Relaxed structures from a DFT study of a vacancy of Ge in free-standing monolayer GeSe (puckered)

They can include metastable forms and reference structures, such as a clean host or a free molecule. Learned potentials proposed many of the starting structures, and made any amorphous part.

A slab (Ge49Se50, charge +1, net moment 1 μB), relaxed in r2SCAN+rVV10:
99
Lattice="18.8253 0 0 0 23.1651 0 0 0 19" pbc="T T F"
Se 1.829 3.272 7.795
Ge 18.813 0.026 8.288
Ge 3.89 4.67 8.312
Se 5.643 21.43 8.266
Ge 7.596 23.118 8.301
Ge 3.73 0.046 8.429
Ge 7.507 4.511 8.424
Se 9.466 21.345 8.444
Ge 11.351 23.065 8.353
Se 5.641 2.769 8.539
Se 9.439 2.84 8.541
Ge 11.277 4.628 8.5
Ge 3.76 9.21 8.538
Ge 15.094 18.439 8.515
Ge 18.823 18.446 8.499
Ge 3.753 18.52 8.478
Ge 7.514 18.539 8.5
Ge 11.305 18.458 8.499
Se 1.816 21.461 8.499
Ge 15.051 23.087 8.457
Se 16.842 2.895 8.629
Se 13.219 2.955 8.603
Ge 15.028 4.782 8.551
Se 1.885 7.45 8.638
Se 5.661 7.509 8.649
Ge 0.026 9.198 8.553
Ge 11.284 9.237 8.574
Ge 15.103 9.183 8.569
Ge 7.528 9.252 8.574
Ge 7.529 13.85 8.582
Ge 0.016 13.865 8.62
Ge 3.777 13.854 8.586
Ge 11.3 13.862 8.622
Ge 15.063 13.859 8.633
Se 13.213 21.318 8.558
Se 16.993 21.455 8.644
Se 16.991 7.426 8.674
Se 9.406 7.506 8.66
Se 13.179 7.486 8.665
Se 1.894 12.129 8.724
Se 5.651 12.115 8.722
Se 9.42 12.13 8.743
Se 16.956 12.137 8.745
Se 13.202 16.732 8.682
Se 16.959 16.695 8.69
Se 1.908 16.762 8.702
Se 5.632 16.815 8.693
Se 9.389 16.768 8.655
Se 13.183 12.12 8.762
Ge 0.268 3.28 9.472
Se 0.182 1.129 10.675
Ge 5.568 21.092 10.73
Se 7.581 0.402 10.796
Se 11.308 0.513 10.824
Se 3.752 5.036 10.795
Se 3.868 0.288 10.885
Se 14.976 0.461 10.931
Se 7.518 5.091 10.89
Se 0.009 19.09 10.937
Se 11.292 19.073 10.943
Se 7.48 19.239 10.921
Se 3.752 19.312 10.907
Ge 9.426 20.857 10.932
Ge 5.626 2.069 10.993
Ge 9.405 2.194 10.976
Ge 13.13 2.263 11.039
Se 11.27 5.161 10.974
Se 15.057 5.198 11.027
Se 15.094 9.739 11.033
Se 0.023 9.772 11.009
Se 3.765 9.764 11.008
Se 7.529 9.787 11.042
Se 11.294 9.77 11.044
Se 3.783 14.46 11.039
Se 7.518 14.481 11.029
Se 15.099 19.102 10.966
Ge 13.18 20.794 11.038
Ge 1.804 20.938 10.963
Ge 16.697 2.255 11.114
Se 0.093 5.023 11.121
Ge 1.97 6.798 11.054
Ge 5.626 6.786 11.075
Ge 17.006 6.825 11.096
Ge 9.352 6.859 11.104
Ge 13.125 6.927 11.125
Se 0.031 14.458 11.076
Se 11.28 14.493 11.066
Se 15.066 14.452 11.083
Ge 9.389 16.235 11.126
Ge 16.979 20.819 11.099
Ge 1.902 11.505 11.176
Ge 5.637 11.508 11.177
Ge 9.411 11.514 11.198
Ge 13.196 11.481 11.205
Ge 16.968 11.493 11.19
Ge 1.909 16.193 11.173
Ge 5.644 16.21 11.158
Ge 13.186 16.201 11.16
Ge 16.959 16.182 11.169

A slab (Ge49Se50, charge +1, net moment 3 μB), relaxed in HSE06:
99
Lattice="18.9911 0 0 0 23.0254 0 0 0 19" pbc="T T F"
Se 5.707 21.326 8.053
Se 17.082 21.326 8.053
Ge 7.66 0.007 8.2
Ge 15.129 0.007 8.2
Ge 11.395 9.043 8.182
Ge 0.006 9.139 8.211
Ge 3.792 9.139 8.212
Ge 7.592 9.098 8.194
Ge 15.198 9.098 8.193
Ge 0.002 13.768 8.177
Ge 3.796 13.768 8.177
Ge 7.602 13.791 8.176
Ge 11.395 13.83 8.208
Ge 15.188 13.791 8.176
Se 9.471 16.72 8.243
Se 13.319 16.72 8.243
Ge 0.001 18.444 8.18
Ge 3.798 18.444 8.179
Ge 11.395 18.439 8.191
Ge 7.568 18.469 8.22
Ge 15.221 18.47 8.22
Ge 11.395 22.992 8.2
Ge 0.179 4.226 8.344
Ge 3.62 4.226 8.345
Ge 7.49 4.471 8.322
Ge 15.299 4.471 8.321
Ge 11.395 4.57 8.301
Se 9.477 7.326 8.349
Se 13.312 7.326 8.349
Se 1.899 7.418 8.343
Se 5.687 7.397 8.336
Se 17.103 7.397 8.336
Se 1.899 12.034 8.296
Se 5.703 12.052 8.299
Se 9.513 12.08 8.309
Se 13.276 12.08 8.309
Se 17.086 12.052 8.299
Se 1.899 16.724 8.331
Se 5.686 16.711 8.28
Se 17.104 16.711 8.28
Se 9.514 21.241 8.263
Se 13.275 21.241 8.263
Se 1.899 21.338 8.271
Ge 0.028 0.074 8.441
Ge 3.77 0.074 8.441
Se 9.474 2.826 8.362
Se 13.315 2.826 8.361
Se 5.644 2.64 8.494
Se 17.146 2.64 8.492
Se 1.899 2.546 9.053
Ge 5.617 20.846 10.466
Ge 17.172 20.847 10.466
Se 7.606 9.731 10.645
Se 11.395 9.705 10.624
Se 15.183 9.731 10.644
Se 0.003 14.368 10.641
Se 3.796 14.368 10.641
Se 7.596 14.404 10.632
Se 15.193 14.404 10.632
Se 3.832 19.084 10.64
Se 18.958 19.084 10.64
Se 7.679 0.389 10.704
Se 15.11 0.389 10.703
Se 11.395 0.506 10.676
Se 0.009 5.131 10.725
Se 3.789 5.131 10.725
Se 3.806 9.741 10.673
Se 18.983 9.741 10.673
Se 11.395 14.465 10.661
Ge 5.69 16.114 10.741
Ge 17.099 16.114 10.741
Ge 9.469 16.176 10.706
Ge 13.32 16.176 10.706
Se 11.395 18.928 10.665
Se 7.566 19.036 10.691
Se 15.223 19.037 10.691
Ge 9.513 20.698 10.739
Ge 13.276 20.698 10.739
Ge 1.899 20.808 10.731
Ge 9.503 2.22 10.811
Ge 13.287 2.22 10.811
Se 7.55 5.084 10.759
Se 11.395 5.077 10.761
Se 15.24 5.084 10.758
Ge 1.899 6.842 10.807
Ge 5.656 6.847 10.804
Ge 9.466 6.806 10.824
Ge 13.324 6.806 10.823
Ge 17.133 6.847 10.803
Ge 1.899 11.47 10.76
Ge 5.709 11.469 10.759
Ge 9.509 11.451 10.756
Ge 13.28 11.451 10.756
Ge 17.08 11.468 10.759
Ge 1.899 16.084 10.781
Se 4.058 0.013 10.919
Se 18.731 0.014 10.918
Ge 5.702 1.99 10.947
Ge 17.087 1.991 10.946

A slab (Ge49Se50, charge +1, net moment 1 μB), relaxed in HSE06:
99
Lattice="18.9911 0 0 0 23.0254 0 0 0 19" pbc="T T F"
Se 5.684 21.521 7.898
Ge 3.773 18.297 8.085
Ge 11.515 0.073 8.192
Ge 7.748 0.23 8.176
Ge 7.526 18.446 8.236
Ge 18.965 18.411 8.241
Se 17.085 21.187 8.237
Se 9.533 21.422 8.229
Ge 15.24 22.956 8.17
Ge 18.963 -0.002 8.28
Ge 3.809 13.72 8.314
Ge 7.595 13.693 8.316
Ge 11.361 13.748 8.332
Ge 0.001 13.781 8.338
Ge 15.165 13.79 8.334
Ge 15.153 18.431 8.258
Ge 11.341 18.456 8.262
Se 1.927 21.285 8.298
Se 13.3 21.267 8.282
Se 9.558 2.9 8.363
Se 13.392 2.906 8.405
Ge 7.542 4.517 8.419
Ge 15.315 4.617 8.421
Ge 11.495 4.653 8.352
Ge 0.038 9.097 8.406
Ge 3.799 9.076 8.418
Ge 7.588 9.095 8.427
Ge 11.392 9.096 8.408
Ge 15.243 9.135 8.403
Se 1.896 16.639 8.367
Se 5.719 16.659 8.394
Se 13.203 16.701 8.393
Se 17.071 16.684 8.373
Se 5.633 2.722 8.521
Se 1.905 2.92 8.498
Se 17.201 2.866 8.505
Ge 3.762 4.531 8.491
Se 13.337 7.407 8.528
Se 1.895 12.037 8.497
Se 5.696 11.979 8.484
Se 9.495 11.98 8.494
Se 13.268 12.045 8.502
Se 17.081 12.074 8.507
Se 9.386 16.779 8.504
Ge 3.701 0.064 8.608
Ge 0.095 4.526 8.573
Se 1.905 7.332 8.622
Se 9.483 7.349 8.558
Se 5.696 7.365 8.595
Se 17.136 7.388 8.591
Ge 5.497 20.718 10.12
Se 3.807 19.077 10.539
Se 15.253 0.459 10.648
Se 0.074 0.317 10.717
Se 7.792 0.557 10.672
Se 11.494 0.558 10.675
Se 15.166 19.007 10.698
Se 18.971 19.004 10.688
Se 11.318 19.108 10.693
Se 7.426 19.412 10.714
Ge 17.108 20.811 10.721
Ge 9.572 20.993 10.702
Ge 13.44 2.25 10.836
Ge 9.659 2.341 10.812
Se 11.447 5.076 10.836
Se 0.005 9.76 10.842
Se 15.2 9.756 10.848
Se 7.575 14.332 10.77
Se 0.001 14.434 10.782
Se 3.808 14.366 10.762
Se 11.343 14.415 10.778
Se 15.153 14.45 10.768
Ge 1.917 16.115 10.841
Ge 17.067 16.179 10.843
Ge 1.78 20.813 10.758
Ge 13.316 20.764 10.764
Ge 5.772 2.016 10.933
Ge 17.274 2.046 10.946
Se 7.586 4.995 10.89
Se 15.243 5.107 10.894
Se 3.794 9.727 10.857
Se 7.602 9.712 10.871
Se 11.401 9.701 10.855
Ge 5.699 16.07 10.874
Ge 9.434 16.084 10.949
Ge 13.245 16.179 10.855
Se 0.024 5.121 10.997
Se 3.811 5.073 10.953
Ge 9.499 6.753 11.007
Ge 13.345 6.833 10.992
Ge 5.701 11.442 10.957
Ge 9.501 11.436 10.962
Ge 1.909 11.475 10.962
Ge 13.281 11.46 10.962
Ge 17.097 11.491 10.964
Ge 1.939 6.82 11.102
Ge 5.704 6.779 11.061
Ge 17.126 6.855 11.069
Se 4.456 22.659 11.084

A slab (Ge49Se50, net moment 2 μB), relaxed in HSE06:
99
Lattice="18.9911 0 0 0 23.0254 0 0 0 19" pbc="T T F"
Ge 0.012 13.797 8.149
Ge 7.583 13.818 8.143
Ge 15.207 13.816 8.14
Se 9.472 16.618 8.113
Se 13.319 16.62 8.112
Ge 11.395 18.339 8.09
Ge 0.006 9.138 8.193
Ge 3.794 9.139 8.194
Ge 7.589 9.135 8.181
Ge 11.394 9.111 8.166
Ge 15.201 9.135 8.179
Se 5.686 12.067 8.247
Se 9.493 12.097 8.227
Se 13.297 12.096 8.226
Se 17.105 12.065 8.246
Ge 3.788 13.798 8.151
Ge 11.396 13.852 8.155
Se 5.661 16.709 8.221
Se 17.129 16.711 8.217
Ge 7.577 18.43 8.169
Ge 15.213 18.432 8.168
Ge 0.005 18.503 8.22
Ge 3.796 18.502 8.222
Se 9.518 21.193 8.234
Se 13.271 21.191 8.232
Se 1.901 21.31 8.233
Se 5.716 21.26 8.186
Se 17.073 21.256 8.179
Ge 11.395 22.935 8.183
Ge 7.635 22.958 8.212
Ge 15.155 22.955 8.206
Se 9.48 2.815 8.336
Se 13.309 2.816 8.335
Ge 0.111 4.337 8.296
Ge 3.688 4.335 8.297
Ge 7.507 4.469 8.289
Ge 11.395 4.548 8.259
Ge 15.282 4.471 8.287
Se 1.9 7.402 8.31
Se 5.693 7.412 8.32
Se 9.485 7.389 8.321
Se 13.305 7.389 8.319
Se 17.098 7.412 8.318
Se 1.9 12.051 8.259
Se 1.9 16.76 8.286
Ge 3.802 0.035 8.422
Ge 18.989 0.033 8.41
Se 5.654 2.68 8.442
Se 17.134 2.684 8.438
Se 1.899 2.69 8.782
Se 3.802 9.76 10.645
Se 7.605 9.781 10.622
Se 11.395 9.78 10.599
Se 15.185 9.779 10.621
Se 18.989 9.76 10.644
Se 0.007 14.391 10.601
Se 3.791 14.391 10.603
Se 7.584 14.407 10.594
Se 11.396 14.425 10.6
Se 15.208 14.407 10.591
Ge 9.478 16.169 10.586
Ge 13.314 16.17 10.584
Se 11.396 18.812 10.57
Se 7.604 18.899 10.618
Se 15.188 18.901 10.619
Se 7.68 0.4 10.696
Se 15.112 0.398 10.691
Se 11.396 0.476 10.652
Se 7.569 5.109 10.726
Se 11.395 5.11 10.713
Se 15.221 5.111 10.724
Se 0.002 5.15 10.713
Se 3.797 5.15 10.714
Ge 1.899 11.493 10.72
Ge 5.697 11.504 10.706
Ge 9.501 11.522 10.681
Ge 13.29 11.521 10.68
Ge 17.093 11.503 10.704
Ge 1.899 16.13 10.724
Ge 5.686 16.145 10.673
Ge 17.104 16.146 10.67
Se 3.811 19.058 10.676
Se 18.978 19.059 10.674
Ge 9.505 20.569 10.692
Ge 13.285 20.57 10.689
Ge 1.9 20.8 10.697
Ge 5.66 20.858 10.676
Ge 17.131 20.86 10.668
Ge 9.505 2.194 10.785
Ge 13.287 2.193 10.783
Ge 9.475 6.833 10.788
Ge 13.315 6.834 10.787
Ge 1.9 6.854 10.78
Ge 5.673 6.86 10.79
Ge 17.117 6.861 10.788
Se 3.897 0.206 10.862
Se 18.893 0.206 10.851
Ge 5.663 1.996 10.91
Ge 17.126 1.996 10.905

A slab (Ge49Se50, charge -1, net moment 1 μB), relaxed in r2SCAN+rVV10:
99
Lattice="18.8253 0 0 0 23.1651 0 0 0 19" pbc="T T F"
Ge 11.296 18.406 8.106
Se 5.685 21.365 8.119
Se 16.908 21.364 8.116
Ge 7.567 23.081 8.082
Ge 11.296 23.079 8.091
Ge 15.026 23.08 8.08
Ge 3.778 0.01 8.184
Ge 18.816 0.009 8.18
Ge 7.527 18.493 8.157
Ge 15.065 18.491 8.155
Ge 3.771 18.552 8.168
Ge 18.822 18.551 8.166
Se 9.443 21.337 8.192
Se 13.149 21.337 8.19
Se 1.885 21.418 8.15
Se 9.406 2.894 8.322
Se 13.187 2.894 8.32
Ge 0.1 4.457 8.318
Ge 3.669 4.456 8.32
Ge 7.465 4.569 8.284
Ge 11.296 4.617 8.251
Ge 15.128 4.569 8.281
Ge 0.015 9.187 8.306
Ge 3.755 9.187 8.308
Ge 7.511 9.214 8.312
Ge 11.296 9.216 8.308
Ge 15.082 9.215 8.309
Ge 0.013 13.869 8.257
Ge 3.756 13.869 8.258
Ge 7.515 13.868 8.257
Ge 11.296 13.889 8.271
Ge 15.078 13.868 8.255
Se 9.395 16.696 8.259
Se 13.196 16.695 8.258
Se 1.884 16.82 8.329
Se 5.63 16.778 8.302
Se 16.963 16.777 8.301
Se 5.626 2.814 8.394
Se 16.968 2.815 8.39
Se 9.404 7.498 8.448
Se 13.189 7.498 8.446
Se 1.884 12.136 8.418
Se 5.631 12.137 8.41
Se 9.408 12.149 8.399
Se 13.184 12.149 8.398
Se 16.963 12.138 8.408
Se 1.885 7.451 8.455
Se 5.641 7.48 8.465
Se 16.953 7.481 8.461
Se 1.884 2.808 8.685
Se 11.297 19.009 10.547
Se 3.802 0.323 10.622
Se 18.792 0.324 10.618
Se 7.594 0.432 10.556
Se 15.001 0.432 10.554
Se 11.298 0.494 10.556
Se 7.522 19.101 10.58
Se 15.07 19.1 10.577
Se 3.777 19.203 10.593
Se 18.816 19.202 10.591
Ge 1.882 20.95 10.606
Ge 5.615 20.99 10.595
Ge 16.977 20.989 10.593
Ge 9.412 2.195 10.743
Ge 13.183 2.195 10.741
Se 7.519 5.133 10.748
Se 11.298 5.142 10.722
Se 15.075 5.133 10.745
Se 11.297 9.847 10.747
Se 0.013 14.516 10.69
Se 3.755 14.516 10.69
Se 7.511 14.501 10.691
Se 11.296 14.503 10.705
Se 15.082 14.5 10.689
Ge 9.399 16.242 10.734
Ge 13.194 16.241 10.733
Ge 9.426 20.76 10.656
Ge 13.168 20.76 10.654
Ge 5.593 2.029 10.819
Ge 17.001 2.03 10.817
Se 3.772 5.149 10.773
Se 18.82 5.15 10.77
Se 0.007 9.823 10.753
Se 3.761 9.823 10.755
Se 7.528 9.845 10.755
Se 15.065 9.845 10.752
Ge 1.883 16.26 10.783
Ge 5.64 16.252 10.764
Ge 16.953 16.252 10.763
Ge 1.884 6.845 10.914
Ge 5.634 6.861 10.92
Ge 9.399 6.854 10.893
Ge 13.196 6.854 10.891
Ge 16.959 6.862 10.917
Ge 1.884 11.551 10.876
Ge 5.635 11.561 10.867
Ge 9.411 11.577 10.855
Ge 13.183 11.578 10.854
Ge 16.958 11.561 10.865

A slab (Ge49Se50, charge -1, net moment 1 μB), relaxed in r2SCAN+rVV10:
99
Lattice="18.8253 0 0 0 23.1651 0 0 0 19" pbc="T T F"
Se 1.84 3.077 7.808
Ge 3.798 4.564 8.197
Ge 18.779 0.004 8.337
Ge 11.299 18.455 8.332
Ge 7.523 18.553 8.35
Ge 7.559 23.102 8.293
Ge 11.322 23.086 8.323
Ge 3.741 0.086 8.391
Ge 7.511 4.52 8.356
Ge 0.02 9.216 8.44
Ge 3.742 9.188 8.389
Ge 7.505 9.203 8.421
Ge 11.293 9.207 8.427
Ge 15.089 9.206 8.438
Ge 0.004 13.876 8.398
Ge 3.765 13.88 8.373
Ge 7.52 13.88 8.37
Ge 11.288 13.875 8.403
Ge 15.066 13.861 8.408
Ge 15.07 18.483 8.382
Ge 18.818 18.517 8.362
Ge 3.75 18.581 8.36
Se 5.657 21.411 8.359
Se 9.464 21.358 8.424
Se 1.836 21.462 8.437
Ge 15.037 23.09 8.403
Se 5.666 2.783 8.46
Se 9.463 2.865 8.497
Ge 11.34 4.609 8.451
Se 5.643 12.148 8.511
Se 9.401 12.149 8.532
Se 13.174 12.138 8.542
Se 1.887 12.153 8.533
Se 13.203 16.735 8.489
Se 1.888 16.81 8.498
Se 5.623 16.838 8.488
Se 9.396 16.754 8.452
Se 16.948 16.756 8.502
Se 13.181 21.335 8.46
Se 16.93 21.387 8.484
Se 13.274 2.936 8.616
Ge 15.193 4.676 8.585
Se 1.862 7.472 8.581
Se 5.632 7.48 8.555
Se 9.404 7.488 8.561
Se 13.193 7.49 8.596
Se 16.973 7.485 8.616
Se 16.956 12.14 8.555
Se 16.988 2.847 8.803
Ge 0.509 3.17 9.775
Se 3.681 5.023 10.701
Se 3.737 0.479 10.8
Se 7.573 0.467 10.751
Se 11.292 0.513 10.783
Se 0.035 0.686 10.786
Se 7.505 5.106 10.817
Se 3.772 9.844 10.836
Se 0.02 14.489 10.843
Se 3.771 14.501 10.816
Se 7.509 14.503 10.81
Se 11.279 14.486 10.844
Se 11.288 19.016 10.778
Se 0.002 19.108 10.799
Se 7.506 19.147 10.776
Se 15.072 19.08 10.834
Se 3.748 19.219 10.791
Ge 5.608 21.005 10.83
Se 14.94 0.365 10.884
Ge 5.571 2.122 10.926
Ge 9.393 2.216 10.931
Se 11.283 5.183 10.906
Se 0.024 9.842 10.886
Se 7.512 9.829 10.862
Se 11.278 9.836 10.869
Se 15.067 9.84 10.884
Se 15.068 14.462 10.853
Ge 1.894 16.233 10.946
Ge 5.641 16.245 10.935
Ge 9.394 16.237 10.91
Ge 13.18 16.197 10.949
Ge 9.42 20.796 10.886
Ge 13.148 20.755 10.92
Ge 16.96 20.828 10.931
Ge 1.853 20.93 10.886
Ge 13.159 2.206 11.025
Se 15.082 5.259 11.024
Ge 5.557 6.746 10.977
Ge 1.979 6.891 11.04
Ge 9.348 6.866 11.007
Ge 1.908 11.571 10.989
Ge 5.64 11.57 10.964
Ge 9.389 11.559 10.985
Ge 13.168 11.564 10.991
Ge 16.96 11.564 11.009
Ge 16.949 16.204 10.957
Ge 13.147 6.939 11.06
Ge 16.958 7.006 11.084
Ge 16.77 2.057 11.192
Se 0.018 5.336 11.17

A slab (Ge49Se50, charge -1, net moment 1 μB), relaxed in HSE06:
99
Lattice="18.9911 0 0 0 23.0254 0 0 0 19" pbc="T T F"
Ge 11.398 18.278 8.075
Ge 7.596 18.374 8.137
Ge 15.197 18.372 8.131
Se 5.741 21.201 8.112
Se 17.049 21.207 8.094
Se 1.899 21.261 8.147
Ge 7.632 22.924 8.093
Ge 11.393 22.934 8.096
Ge 15.158 22.931 8.082
Ge 0.013 13.78 8.226
Ge 3.786 13.786 8.23
Ge 7.577 13.788 8.224
Ge 11.394 13.805 8.234
Ge 15.21 13.777 8.217
Se 9.484 16.565 8.196
Se 13.314 16.567 8.199
Se 17.111 16.657 8.248
Ge 3.803 18.445 8.159
Ge 18.986 18.439 8.151
Se 9.528 21.187 8.174
Se 13.263 21.192 8.166
Ge 3.82 23.009 8.21
Ge 18.973 23.011 8.183
Se 9.481 2.864 8.326
Se 13.302 2.866 8.321
Ge 7.525 4.542 8.311
Ge 15.253 4.549 8.299
Ge 11.391 4.588 8.262
Ge 0.015 9.126 8.306
Ge 3.784 9.124 8.308
Ge 7.574 9.158 8.303
Ge 11.389 9.166 8.295
Ge 15.209 9.165 8.302
Se 9.485 12.063 8.343
Se 13.3 12.056 8.34
Se 1.9 16.707 8.28
Se 5.676 16.663 8.252
Se 5.658 2.791 8.42
Se 17.122 2.801 8.405
Ge 3.706 4.447 8.389
Ge 0.081 4.46 8.374
Se 9.483 7.441 8.43
Se 13.299 7.447 8.426
Se 17.098 7.425 8.449
Se 1.901 12.046 8.377
Se 17.115 12.042 8.358
Se 5.676 12.051 8.365
Se 1.9 7.377 8.458
Se 5.687 7.417 8.455
Se 1.888 2.82 8.669
Se 11.401 18.853 10.523
Se 18.931 0.277 10.625
Se 7.665 0.398 10.569
Se 15.129 0.4 10.559
Se 11.396 0.465 10.562
Se 7.605 18.929 10.566
Se 15.193 18.943 10.561
Se 18.973 19.048 10.583
Se 3.806 19.052 10.592
Ge 9.508 20.598 10.635
Ge 13.283 20.609 10.626
Ge 1.894 20.797 10.604
Ge 5.662 20.844 10.593
Ge 17.123 20.84 10.572
Se 3.868 0.249 10.656
Ge 9.496 2.169 10.744
Ge 13.296 2.169 10.739
Se 11.393 5.108 10.728
Se 0.005 9.762 10.745
Se 3.793 9.763 10.747
Se 7.593 9.79 10.739
Se 11.391 9.796 10.729
Se 15.193 9.791 10.74
Se 0.011 14.414 10.659
Se 3.786 14.419 10.663
Se 7.576 14.403 10.66
Se 11.397 14.393 10.67
Se 15.215 14.39 10.653
Ge 9.485 16.143 10.672
Ge 13.31 16.134 10.674
Ge 17.098 16.148 10.709
Ge 1.897 16.162 10.733
Ge 5.69 16.158 10.713
Ge 5.648 1.985 10.842
Ge 17.141 1.997 10.825
Se 3.806 5.138 10.825
Se 7.585 5.105 10.768
Se 15.198 5.11 10.757
Se 18.975 5.142 10.815
Ge 1.899 11.494 10.837
Ge 5.685 11.507 10.824
Ge 9.49 11.53 10.803
Ge 13.295 11.529 10.801
Ge 17.104 11.506 10.82
Ge 1.895 6.836 10.925
Ge 5.691 6.846 10.918
Ge 9.483 6.826 10.879
Ge 13.302 6.83 10.875
Ge 17.092 6.851 10.911

A slab (Ge49Se50, charge -2), relaxed in r2SCAN+rVV10:
99
Lattice="18.8253 0 0 0 23.1651 0 0 0 19" pbc="T T F"
Ge 0.073 4.444 8.133
Ge 3.693 4.444 8.134
Ge 7.571 23.073 8.147
Ge 11.295 23.054 8.136
Ge 15.02 23.074 8.147
Ge 7.449 4.529 8.229
Ge 15.142 4.529 8.229
Ge 11.296 4.617 8.213
Ge 11.295 18.411 8.164
Ge 7.526 18.517 8.226
Ge 15.066 18.516 8.225
Se 5.682 21.391 8.246
Se 16.91 21.392 8.247
Se 1.883 2.79 8.268
Se 9.416 2.89 8.315
Se 13.175 2.89 8.315
Ge 0.017 9.21 8.266
Ge 3.749 9.21 8.266
Ge 7.494 9.236 8.278
Ge 11.295 9.235 8.264
Ge 15.097 9.236 8.277
Ge 0.015 13.902 8.277
Ge 3.751 13.902 8.277
Ge 7.507 13.893 8.27
Ge 11.295 13.906 8.277
Ge 15.083 13.893 8.269
Se 9.392 16.706 8.305
Se 13.199 16.706 8.304
Ge 3.769 18.612 8.276
Ge 18.822 18.611 8.275
Se 9.447 21.321 8.271
Se 13.144 21.321 8.271
Se 1.882 21.459 8.308
Ge 0.003 0.067 8.363
Ge 3.762 0.066 8.362
Se 5.633 2.762 8.361
Se 16.958 2.763 8.361
Se 1.883 7.486 8.38
Se 5.633 7.508 8.415
Se 9.396 7.524 8.393
Se 13.195 7.524 8.393
Se 16.958 7.508 8.414
Se 1.883 12.168 8.42
Se 5.62 12.166 8.411
Se 9.398 12.171 8.399
Se 13.192 12.171 8.399
Se 16.971 12.166 8.41
Se 5.617 16.818 8.366
Se 16.974 16.817 8.366
Se 1.883 16.876 8.406
Se 7.617 0.475 10.601
Se 11.295 0.52 10.58
Se 14.974 0.475 10.601
Se 0.019 5.08 10.637
Se 3.747 5.08 10.637
Se 11.296 18.991 10.605
Se 7.534 19.092 10.645
Se 15.056 19.092 10.644
Ge 9.423 2.229 10.75
Ge 13.168 2.229 10.75
Se 7.511 5.141 10.68
Se 15.08 5.141 10.68
Se 11.296 5.184 10.672
Se 0.013 9.825 10.723
Se 3.753 9.825 10.723
Se 7.518 9.846 10.725
Se 11.295 9.847 10.709
Se 15.073 9.846 10.725
Se 0.015 14.527 10.715
Se 3.751 14.527 10.715
Se 7.504 14.501 10.707
Se 11.296 14.495 10.712
Se 15.087 14.501 10.706
Se 3.781 19.228 10.7
Se 18.81 19.228 10.699
Ge 9.431 20.745 10.732
Ge 13.159 20.746 10.731
Ge 5.628 21.013 10.726
Ge 16.962 21.012 10.725
Se 3.84 0.352 10.792
Se 18.751 0.353 10.793
Ge 5.605 2.082 10.829
Ge 16.986 2.082 10.829
Ge 1.883 6.78 10.829
Ge 9.377 6.873 10.831
Ge 13.214 6.874 10.83
Ge 9.404 11.572 10.842
Ge 13.187 11.572 10.841
Ge 9.399 16.236 10.77
Ge 13.192 16.236 10.77
Ge 1.883 16.272 10.84
Ge 5.639 16.259 10.812
Ge 16.952 16.258 10.812
Ge 1.882 20.981 10.757
Ge 5.577 6.811 10.856
Ge 17.014 6.811 10.856
Ge 1.883 11.551 10.867
Ge 5.622 11.558 10.856
Ge 16.969 11.558 10.856

A slab (Ge49Se50, charge +2), relaxed in HSE06:
99
Lattice="18.9911 0 0 0 23.0254 0 0 0 19" pbc="T T F"
Se 5.662 21.599 7.786
Ge 3.779 18.282 7.9
Ge 7.523 18.426 8.042
Ge 11.333 18.448 8.042
Ge 15.149 18.421 8.04
Ge 18.973 18.397 8.039
Se 17.086 21.18 8.044
Ge 15.258 22.98 8.015
Ge 11.522 0.146 8.091
Ge 7.734 0.312 8.123
Ge 7.587 13.629 8.133
Ge 3.803 13.675 8.148
Ge 11.373 13.666 8.129
Ge 15.174 13.729 8.139
Se 17.07 16.676 8.146
Se 13.304 21.318 8.099
Se 9.525 21.511 8.079
Ge 18.954 23.017 8.115
Ge 0 13.735 8.166
Se 1.901 16.621 8.171
Se 5.72 16.64 8.212
Se 13.196 16.691 8.164
Se 1.936 21.31 8.153
Se 9.55 2.917 8.344
Se 5.682 11.918 8.336
Se 9.49 11.907 8.323
Se 13.287 11.967 8.343
Se 9.387 16.763 8.305
Se 13.42 2.963 8.386
Ge 7.545 4.555 8.434
Ge 11.492 4.683 8.354
Ge 0.053 9.021 8.391
Ge 3.78 9.013 8.406
Ge 7.573 9.077 8.395
Ge 11.396 9.096 8.366
Ge 15.269 9.072 8.37
Se 1.892 11.993 8.372
Se 17.088 12.02 8.373
Se 5.591 2.783 8.532
Se 17.243 3.012 8.53
Ge 15.305 4.717 8.499
Se 9.483 7.355 8.538
Se 13.344 7.385 8.513
Ge 3.688 0.095 8.558
Se 1.887 3.011 8.621
Se 5.672 7.319 8.601
Se 17.178 7.293 8.634
Ge 3.761 4.6 8.668
Se 1.89 7.229 8.694
Ge 0.118 4.604 8.828
Ge 5.502 20.711 9.98
Se 3.8 19.063 10.367
Se 15.286 0.444 10.516
Se 15.163 18.989 10.496
Se 18.964 18.975 10.5
Se 11.326 19.115 10.481
Se 7.442 19.4 10.53
Ge 17.102 20.779 10.521
Ge 9.573 21 10.541
Se 0.081 0.304 10.562
Se 7.79 0.55 10.635
Se 11.514 0.546 10.595
Se 7.58 14.3 10.586
Se 3.808 14.355 10.592
Se 11.354 14.375 10.569
Se 15.15 14.448 10.564
Se 18.982 14.436 10.602
Ge 13.239 16.167 10.626
Ge 17.06 16.185 10.622
Ge 1.778 20.785 10.608
Ge 13.319 20.762 10.57
Ge 1.914 16.11 10.651
Ge 5.707 16.051 10.695
Ge 13.466 2.226 10.797
Ge 9.672 2.328 10.789
Se 11.442 5.085 10.844
Se 3.784 9.744 10.819
Se 7.596 9.74 10.823
Se 11.406 9.733 10.803
Se 0.006 9.779 10.797
Se 15.212 9.757 10.793
Ge 5.695 11.471 10.831
Ge 9.501 11.472 10.818
Ge 13.296 11.482 10.828
Ge 9.446 16.048 10.752
Ge 5.757 1.978 10.936
Ge 17.291 2.004 10.935
Se 7.599 5.01 10.911
Ge 1.905 11.506 10.855
Ge 17.095 11.513 10.851
Se 15.224 5.138 10.979
Ge 9.506 6.775 11.003
Ge 13.316 6.864 11.002
Se 4.452 22.618 11.01
Se 3.834 5.107 11.114
Ge 5.747 6.816 11.098
Ge 17.092 6.905 11.146
Se 0.016 5.163 11.214
Ge 1.958 6.872 11.212
